Relaxed structures: Pna21 ZnCl2(100) on P4/nmm CaHBr(001)

2 cells of ZnCl2(100) on 6 of CaHBr(001), with [010] along [100]; the film is strained by +2.0% and −4.9% in the plane and +1.0% along its normal. The learned potential PET-MAD placed the film on the substrate, for up to three pairs of terminations. DFT then relaxed up to 6 Å on each side of the interface, with the rest of the substrate held and the rest of the film rigid, and the same atoms of each slab alone.

The interface (36 Br, 36 Ca, 48 Cl, 36 H and 24 Zn atoms), relaxed in r2SCAN+rVV10:
180
Lattice="7.681 0 0 0 11.5215 0 0 0 56" pbc="T T F"
Br 1.919 0.004 7.509
Br 5.759 0.004 7.509
Br 1.919 3.845 7.509
Br 5.759 3.845 7.509
Br 1.919 7.685 7.509
Br 5.759 7.685 7.509
Ca 3.839 1.923 8.866
Ca 7.68 1.923 8.866
Ca 3.839 5.763 8.866
Ca 7.68 5.763 8.866
Ca 3.839 9.604 8.866
Ca 7.68 9.604 8.866
H -0.001 0.002 10.153
H 3.84 0.002 10.153
H 1.914 1.922 10.152
H 5.754 1.922 10.152
H -0.001 3.843 10.153
H 3.84 3.843 10.153
H 1.914 5.762 10.152
H 5.754 5.762 10.152
H -0.001 7.683 10.153
H 3.84 7.683 10.153
H 1.914 9.603 10.152
H 5.754 9.603 10.152
Ca 1.914 0.002 11.447
Ca 5.755 0.002 11.447
Ca 1.914 3.843 11.447
Ca 5.755 3.843 11.447
Ca 1.914 7.683 11.447
Ca 5.755 7.683 11.447
Br 0 1.92 12.747
Br 3.841 1.92 12.747
Br 0 5.761 12.747
Br 3.841 5.761 12.747
Br 0 9.601 12.747
Br 3.841 9.601 12.747
Br 1.92 0 15.418
Br 5.761 0 15.418
Br 1.92 3.841 15.418
Br 5.761 3.841 15.418
Br 1.92 7.681 15.418
Br 5.761 7.681 15.418
Ca 0 1.92 16.73
Ca 3.841 1.92 16.73
Ca 0 5.761 16.73
Ca 3.841 5.761 16.73
Ca 0 9.601 16.73
Ca 3.841 9.601 16.73
H 0 0 18.023
H 3.841 0 18.023
H 1.92 1.92 18.023
H 5.761 1.92 18.023
H 0 3.841 18.023
H 3.841 3.841 18.023
H 1.92 5.761 18.023
H 5.761 5.761 18.023
H 0 7.681 18.023
H 3.841 7.681 18.023
H 1.92 9.601 18.023
H 5.761 9.601 18.023
Ca 1.92 0 19.315
Ca 5.761 0 19.315
Ca 1.92 3.841 19.315
Ca 5.761 3.841 19.315
Ca 1.92 7.681 19.315
Ca 5.761 7.681 19.315
Br 0 1.92 20.627
Br 3.841 1.92 20.627
Br 0 5.761 20.627
Br 3.841 5.761 20.627
Br 0 9.601 20.627
Br 3.841 9.601 20.627
Br 1.92 0 23.298
Br 5.761 0 23.298
Br 1.92 3.841 23.298
Br 5.761 3.841 23.298
Br 1.92 7.681 23.298
Br 5.761 7.681 23.298
Ca 3.848 1.927 24.631
Ca 7.669 1.926 24.634
Ca 3.846 5.744 24.597
Ca 7.67 5.744 24.608
Ca 3.846 9.614 24.589
Ca 7.672 9.615 24.586
H 1.923 5.736 25.849
H 3.849 7.676 25.824
H 7.666 7.682 25.823
H 1.916 9.623 25.83
H 3.849 0.017 25.898
H 7.666 0.015 25.9
H 1.919 1.927 25.903
H 3.851 3.832 25.939
H 7.662 3.829 25.929
H 5.749 5.733 25.902
H 5.759 9.622 25.866
H 5.753 1.931 25.958
Ca 1.917 7.691 27.048
Ca 5.754 7.688 27.112
Ca 1.915 3.847 27.191
Ca 1.918 11.511 27.155
Ca 5.755 11.51 27.233
Ca 5.754 3.85 27.304
Br 0.035 5.835 28.429
Br 0.017 9.553 28.413
Br 3.816 9.554 28.409
Br 3.781 5.849 28.48
Br 0.031 1.901 28.58
Br 3.788 1.892 28.603
Cl 5.69 4.446 30.989
Cl 1.894 4.426 31.241
Cl 1.956 10.409 31.282
Cl 5.688 10.525 31.259
Zn 1.968 6.586 31.695
Zn 2.018 1.002 31.895
Cl 7.662 7.494 31.86
Zn 7.453 3.967 32.113
Zn 7.537 9.835 32.1
Cl 3.87 7.529 32.233
Cl 7.674 1.675 32.354
Cl 3.966 1.853 32.37
Cl 0.117 4.698 34.278
Cl 0.214 10.305 34.349
Zn 4.034 6.867 34.431
Zn 4.089 1.096 34.519
Cl 4.035 4.599 34.513
Cl 4.041 10.356 34.565
Cl 2.115 7.529 35.435
Cl 5.963 7.471 35.399
Cl 6.002 1.732 35.498
Cl 2.135 1.791 35.452
Zn 6.014 4.02 35.477
Zn 6.035 9.758 35.48
Zn 2.14 1.09 37.602
Cl 5.971 4.659 37.645
Zn 2.14 6.851 37.602
Cl 5.971 10.42 37.645
Cl 2.097 4.587 37.691
Cl 2.097 10.348 37.691
Cl 0.205 1.701 38.615
Cl 0.205 7.462 38.615
Cl 4.021 1.783 38.66
Zn 0.165 3.967 38.706
Cl 4.021 7.544 38.66
Zn 0.165 9.728 38.706
Zn 4.008 1.088 40.811
Zn 4.008 6.848 40.811
Cl 4.044 4.582 40.902
Cl 0.177 4.663 40.859
Cl 4.044 10.343 40.902
Cl 0.177 10.424 40.859
Cl 5.939 1.707 41.829
Cl 5.939 7.467 41.829
Cl 2.133 1.776 41.875
Zn 5.977 3.972 41.917
Cl 2.133 7.537 41.875
Zn 5.977 9.733 41.917
Zn 2.196 1.145 44.049
Zn 2.196 6.905 44.049
Cl 2.127 4.614 44.107
Cl 5.938 4.657 44.075
Cl 2.127 10.375 44.107
Cl 5.938 10.417 44.075
Cl 0.191 1.727 44.967
Cl 0.191 7.488 44.967
Zn 0.198 3.993 45.063
Zn 0.198 9.754 45.063
Cl 3.977 1.733 45.291
Cl 3.977 7.493 45.291
Cl 7.625 4.696 47.219
Cl 7.625 10.456 47.219
Zn 3.512 1.161 47.506
Cl 3.681 4.594 47.529
Zn 3.512 6.922 47.506
Cl 3.681 10.355 47.529
Zn 5.701 3.762 47.67
Zn 5.701 9.523 47.67
Cl 5.589 1.699 48.445
Cl 5.589 7.46 48.445
Cl 1.7 1.743 48.471
Cl 1.7 7.504 48.471

The strained slab of Pna21 ZnCl2(100) alone (48 Cl and 24 Zn atoms), relaxed in r2SCAN+rVV10:
72
Lattice="7.681 0 0 0 11.5215 0 0 0 30.72" pbc="T T F"
Cl 1.748 4.618 6.669
Cl 5.536 4.668 6.652
Cl 1.746 10.38 6.667
Cl 5.536 10.429 6.653
Zn 1.86 0.921 7.444
Zn 1.857 6.682 7.444
Cl 7.522 1.755 7.588
Zn 7.351 4.084 7.609
Cl 7.519 7.516 7.582
Zn 7.351 9.844 7.611
Cl 3.783 1.855 7.897
Cl 3.78 7.614 7.899
Cl 0.141 4.652 9.829
Cl 0.139 10.413 9.829
Zn 4.043 1.15 10.051
Zn 4.042 6.91 10.052
Cl 4.033 4.643 10.155
Cl 4.033 10.406 10.153
Cl 2.104 1.813 11.046
Cl 5.971 1.77 11.014
Cl 5.97 7.53 11.014
Cl 2.103 7.575 11.046
Zn 6.039 4.061 11.065
Zn 6.038 9.821 11.065
Zn 2.142 1.123 13.199
Cl 5.973 4.691 13.243
Zn 2.142 6.883 13.199
Cl 5.973 10.452 13.243
Cl 2.099 4.619 13.288
Cl 2.099 10.38 13.288
Cl 0.207 1.733 14.213
Cl 0.207 7.494 14.213
Cl 4.023 1.815 14.257
Zn 0.167 3.999 14.303
Cl 4.023 7.576 14.257
Zn 0.167 9.76 14.303
Zn 4.011 1.12 16.409
Zn 4.011 6.881 16.409
Cl 4.046 4.614 16.499
Cl 0.179 4.695 16.456
Cl 4.046 10.375 16.499
Cl 0.179 10.456 16.456
Cl 5.941 1.739 17.427
Cl 5.941 7.5 17.427
Cl 2.135 1.808 17.472
Zn 5.979 4.005 17.515
Cl 2.135 7.569 17.472
Zn 5.979 9.765 17.515
Zn 2.198 1.177 19.646
Zn 2.198 6.938 19.646
Cl 2.13 4.647 19.704
Cl 5.941 4.689 19.672
Cl 2.13 10.407 19.704
Cl 5.941 10.45 19.672
Cl 0.194 1.759 20.565
Cl 0.194 7.52 20.565
Zn 0.2 4.026 20.66
Zn 0.2 9.786 20.66
Cl 3.979 1.765 20.888
Cl 3.979 7.526 20.888
Cl 7.628 4.728 22.816
Cl 7.628 10.489 22.816
Zn 3.514 1.194 23.103
Cl 3.683 4.626 23.126
Zn 3.514 6.955 23.103
Cl 3.683 10.387 23.126
Zn 5.703 3.794 23.268
Zn 5.703 9.555 23.268
Cl 5.591 1.732 24.043
Cl 5.591 7.492 24.043
Cl 1.703 1.775 24.068
Cl 1.703 7.536 24.068
